Relaxed point defects in FeNi2 (Immm)

Each is one defect in a periodic cell, named by the atoms that it adds and removes. Nearby atoms may have rearranged, and its site needn't be the most stable one. Unless it was free, the lattice is the bulk crystal's, which may come from another functional.

One Fe vacancy (Fe23Ni48, net moment 97.6 μB), relaxed in r2SCAN:
71
Lattice="-7.5733 6.8506 0 -7.5733 -6.8506 0 0 -6.8506 7.5965" pbc="T T T"
Fe -10.096 -3.422 0
Fe -7.573 -3.402 0
Fe -5.051 -3.422 0
Fe -12.749 0 0
Fe -10.128 0 0
Fe -7.573 0 0
Fe -5.019 0 0
Fe -2.397 0 0
Fe -10.096 3.422 0
Fe -7.573 3.402 0
Fe -5.051 3.422 0
Ni -8.813 -5.134 1.255
Ni -6.333 -5.134 1.255
Ni -13.907 -1.716 1.255
Ni -11.372 -1.699 1.262
Ni -8.843 -1.697 1.271
Ni -6.304 -1.697 1.271
Ni -3.775 -1.699 1.262
Ni -1.24 -1.716 1.255
Ni -11.372 1.699 1.262
Ni -8.843 1.697 1.271
Ni -6.304 1.697 1.271
Ni -3.775 1.699 1.262
Ni -10.08 -6.851 2.524
Ni -7.573 -6.851 2.496
Ni -5.067 -6.851 2.524
Ni -12.633 -3.424 2.521
Ni -10.087 -3.427 2.521
Ni -7.573 -3.416 2.529
Ni -5.06 -3.427 2.521
Ni -2.513 -3.424 2.521
Ni -10.105 0 2.54
Ni -5.042 0 2.54
Ni -7.573 3.416 2.529
Ni -7.573 0 2.551
Fe -8.834 -8.564 3.791
Fe -6.312 -8.564 3.791
Fe -11.36 -5.133 3.798
Fe -8.834 -5.137 3.791
Fe -6.312 -5.137 3.791
Fe -3.787 -5.133 3.798
Fe -11.36 -1.718 3.798
Fe -8.834 -1.714 3.806
Fe -6.312 -1.714 3.806
Fe -3.787 -1.718 3.798
Fe -8.834 1.714 3.806
Fe -6.312 1.714 3.806
Ni -7.573 -6.851 5.045
Ni -7.573 -10.266 5.067
Ni -10.105 -6.851 5.057
Ni -5.042 -6.851 5.057
Ni -12.633 -3.427 5.075
Ni -10.087 -3.424 5.075
Ni -7.573 -3.435 5.067
Ni -5.06 -3.424 5.075
Ni -2.513 -3.427 5.075
Ni -10.08 0 5.072
Ni -7.573 0 5.1
Ni -5.067 0 5.072
Ni -11.372 -8.549 6.335
Ni -8.843 -8.548 6.325
Ni -6.304 -8.548 6.325
Ni -3.775 -8.549 6.335
Ni -11.372 -5.152 6.335
Ni -8.843 -5.154 6.325
Ni -6.304 -5.154 6.325
Ni -3.775 -5.152 6.335
Ni -13.907 -5.134 6.342
Ni -1.24 -5.134 6.342
Ni -8.813 -1.716 6.342
Ni -6.333 -1.716 6.342

One Ni vacancy (Fe24Ni47, net moment 99.7 μB), relaxed in r2SCAN:
71
Lattice="-7.5733 6.8506 0 -7.5733 -6.8506 0 0 -6.8506 7.5965" pbc="T T T"
Fe -7.573 -6.851 0.007
Fe -10.091 -3.442 0.006
Fe -7.573 -3.447 0.009
Fe -5.055 -3.442 0.006
Fe -12.611 0 0.004
Fe -10.09 0 0
Fe -7.573 0 0.007
Fe -5.057 0 0
Fe -2.536 0 0.004
Fe -10.091 3.442 0.006
Fe -7.573 3.447 0.009
Fe -5.055 3.442 0.006
Ni -8.834 -5.185 1.286
Ni -6.313 -5.185 1.286
Ni -13.886 -1.666 1.286
Ni -11.35 -1.715 1.269
Ni -8.828 -1.722 1.269
Ni -6.319 -1.722 1.269
Ni -3.797 -1.715 1.269
Ni -1.261 -1.666 1.286
Ni -11.35 1.715 1.269
Ni -8.828 1.722 1.269
Ni -6.319 1.722 1.269
Ni -3.797 1.715 1.269
Ni -7.573 -3.458 2.525
Ni -12.625 -3.416 2.529
Ni -10.095 -3.435 2.529
Ni -5.051 -3.435 2.529
Ni -2.522 -3.416 2.529
Ni -12.571 0 2.527
Ni -10.092 0 2.535
Ni -7.573 0 2.524
Ni -5.054 0 2.535
Ni -2.576 0 2.527
Ni -7.573 3.458 2.525
Fe -8.828 -8.519 3.774
Fe -6.318 -8.519 3.774
Fe -8.828 -5.182 3.774
Fe -6.318 -5.182 3.774
Fe -11.361 -5.13 3.801
Fe -3.785 -5.13 3.801
Fe -11.359 -1.721 3.801
Fe -8.831 -1.72 3.795
Fe -6.315 -1.72 3.795
Fe -3.788 -1.721 3.801
Fe -8.831 1.72 3.795
Fe -6.315 1.72 3.795
Ni -7.573 -10.264 5.055
Ni -10.088 -6.851 5.063
Ni -7.573 -6.851 5.066
Ni -5.058 -6.851 5.063
Ni -2.525 -6.851 5.063
Ni -12.63 -3.419 5.064
Ni -10.09 -3.432 5.064
Ni -7.573 -3.438 5.055
Ni -5.057 -3.432 5.064
Ni -2.516 -3.419 5.064
Ni -7.573 0 5.059
Ni -5.049 0 5.063
Ni -11.357 -8.566 6.33
Ni -8.834 -8.567 6.33
Ni -6.312 -8.567 6.33
Ni -3.79 -8.566 6.33
Ni -13.886 -5.144 6.325
Ni -11.357 -5.135 6.33
Ni -8.834 -5.134 6.33
Ni -6.312 -5.134 6.33
Ni -3.79 -5.135 6.33
Ni -1.26 -5.144 6.325
Ni -8.834 -1.707 6.325
Ni -6.313 -1.707 6.325
